Relaxed structures: I4/mcm BaTe2(112) on Fd-3m Ge(110)

1 cell of BaTe2(112) on 3 of Ge(110), with [11-1] along [1-1-2]; the film is strained by +2.2% and −3.8% in the plane and +0.4% along its normal. The learned potential PET-MAD placed the film on the substrate, for up to three pairs of terminations. DFT then relaxed up to 6 Å on each side of the interface, with the rest of the substrate held and the rest of the film rigid, and the same atoms of each slab alone.

The interface (14 Ba, 66 Ge, 6 H and 28 Te atoms), relaxed in r2SCAN+rVV10:
114
Lattice="4.0008 5.658 0 -8.0016 5.658 0 0 0 60.48" pbc="T T F"
H 0.011 1.942 7.564
H -6 5.136 7.56
H -1.999 5.136 7.56
H 2.002 5.136 7.56
H -3.99 7.6 7.564
H 0.011 7.6 7.564
Ge -3.997 2.852 8.806
Ge 0.004 2.852 8.806
Ge -1.997 4.229 8.805
Ge 2.004 4.229 8.805
Ge -3.997 8.509 8.806
Ge -1.997 9.887 8.805
Ge 0.004 1.418 10.777
Ge -5.998 5.659 10.777
Ge -1.997 5.659 10.777
Ge 2.004 5.659 10.777
Ge -3.997 7.076 10.777
Ge 0.004 7.076 10.777
Ge -3.999 2.829 12.779
Ge 0.002 2.829 12.779
Ge -5.999 4.246 12.779
Ge -1.998 4.246 12.779
Ge 2.003 4.246 12.779
Ge -3.999 8.487 12.779
Ge 0 1.415 14.78
Ge -6.001 5.658 14.78
Ge -2 5.658 14.78
Ge 2 5.658 14.78
Ge -4.001 7.072 14.78
Ge 0 7.072 14.78
Ge -4.001 2.829 16.78
Ge 0 2.829 16.78
Ge -6.001 4.244 16.78
Ge -2 4.244 16.78
Ge 2 4.244 16.78
Ge -4.001 8.487 16.78
Ge 0 1.415 18.781
Ge -6.001 5.658 18.781
Ge -2 5.658 18.781
Ge 2 5.658 18.781
Ge -4.001 7.072 18.781
Ge 0 7.072 18.781
Ge -4.001 2.829 20.781
Ge 0 2.829 20.781
Ge -6.001 4.244 20.781
Ge -2 4.244 20.781
Ge 2 4.244 20.781
Ge -4.001 8.487 20.781
Ge 0 1.415 22.782
Ge -6.001 5.658 22.782
Ge -2 5.658 22.782
Ge 2 5.658 22.782
Ge -4.001 7.072 22.782
Ge 0 7.072 22.782
Ge 0.025 2.857 24.749
Ge -3.993 2.836 24.782
Ge -1.982 4.251 24.79
Ge 2.017 4.277 24.801
Ge -4.01 8.48 24.77
Ge -2.006 9.893 24.799
Ge -3.985 7.051 26.734
Ge 0.043 1.514 26.761
Ge -1.999 5.616 26.823
Ge -6.016 5.686 26.801
Ge 2.07 5.727 26.806
Ge 0.008 7.06 26.773
Ge 2.093 4.106 28.641
Ge -3.9 2.984 28.696
Ge -2.134 9.697 28.672
Ge 0.053 2.667 28.895
Ge -4.052 8.176 28.894
Ge -1.811 4.397 28.965
Te -0.36 6.883 30.734
Te 2.679 5.564 30.981
Te -2.695 10.225 31.419
Ba -3.663 6.412 31.637
Ba 0.049 3.491 31.828
Te -3.267 3.065 32.724
Te -6.152 7.17 34.055
Te -2.701 6.131 35.077
Ba 2.407 6.719 35.071
Ba -1.602 9.541 35.094
Te -0.404 4.543 35.157
Te -5.031 8.958 35.972
Te 0.032 7.584 37.523
Te -0.477 0.781 38.425
Ba 0.631 4.218 38.448
Te -6.249 4.806 38.447
Ba -3.368 7.032 38.427
Te -2.77 3.668 39.345
Te -5.709 7.952 40.897
Ba -1.107 1.743 41.801
Ba -5.11 4.586 41.822
Te 0.013 5.174 41.821
Te -2.217 6.808 41.799
Te -4.51 9.694 42.719
Te -3.448 2.663 44.27
Te 0.043 1.518 45.172
Ba 1.151 4.955 45.195
Te -5.728 5.543 45.194
Ba -2.847 7.769 45.174
Te -2.25 4.405 46.093
Te -5.188 8.689 47.644
Te -1.732 7.5 48.532
Ba -0.585 2.463 48.561
Ba -4.614 5.29 48.571
Te 0.545 5.918 48.555
Te -3.993 10.401 49.501
Te -2.954 3.369 51.077
Ba 1.544 5.561 51.831
Ba -2.391 8.335 51.815
Te 0.464 2.131 51.972
Te -5.258 6.173 51.982
Te -1.74 5.087 52.896

The strained slab of I4/mcm BaTe2(112) alone (14 Ba and 28 Te atoms), relaxed in r2SCAN+rVV10:
42
Lattice="4.0008 5.658 0 -8.0016 5.658 0 0 0 35.84" pbc="T T F"
Te -0.417 6.88 6.899
Te 2.96 5.742 7.689
Ba 0.177 3.577 7.892
Ba -3.705 6.582 7.895
Te -2.596 10.033 7.873
Te -3.266 3.065 8.643
Te -6.149 7.233 10.237
Ba 2.42 6.719 11.097
Te -0.406 4.501 11.197
Te -2.708 6.089 11.17
Ba -1.578 9.552 11.185
Te -4.992 8.994 12.082
Te 0.071 7.621 13.634
Te -0.438 0.818 14.536
Ba -3.329 7.069 14.538
Ba 0.67 4.254 14.559
Te -6.21 4.842 14.558
Te -2.731 3.704 15.456
Te -5.67 7.989 17.007
Ba -1.068 1.779 17.911
Ba -5.071 4.623 17.932
Te 0.052 5.211 17.931
Te -2.178 6.844 17.909
Te -4.471 9.731 18.829
Te -3.409 2.699 20.381
Te 0.082 1.554 21.283
Ba 1.19 4.991 21.306
Te -5.689 5.579 21.305
Ba -2.808 7.805 21.285
Te -2.211 4.441 22.203
Te -5.149 8.725 23.755
Te -1.693 7.536 24.643
Ba -0.546 2.499 24.672
Ba -4.575 5.327 24.682
Te 0.584 5.954 24.665
Te -3.954 10.437 25.611
Te -2.915 3.406 27.188
Ba 1.583 5.598 27.941
Ba -2.352 8.371 27.926
Te 0.503 2.167 28.083
Te -5.219 6.209 28.093
Te -1.701 5.123 29.007
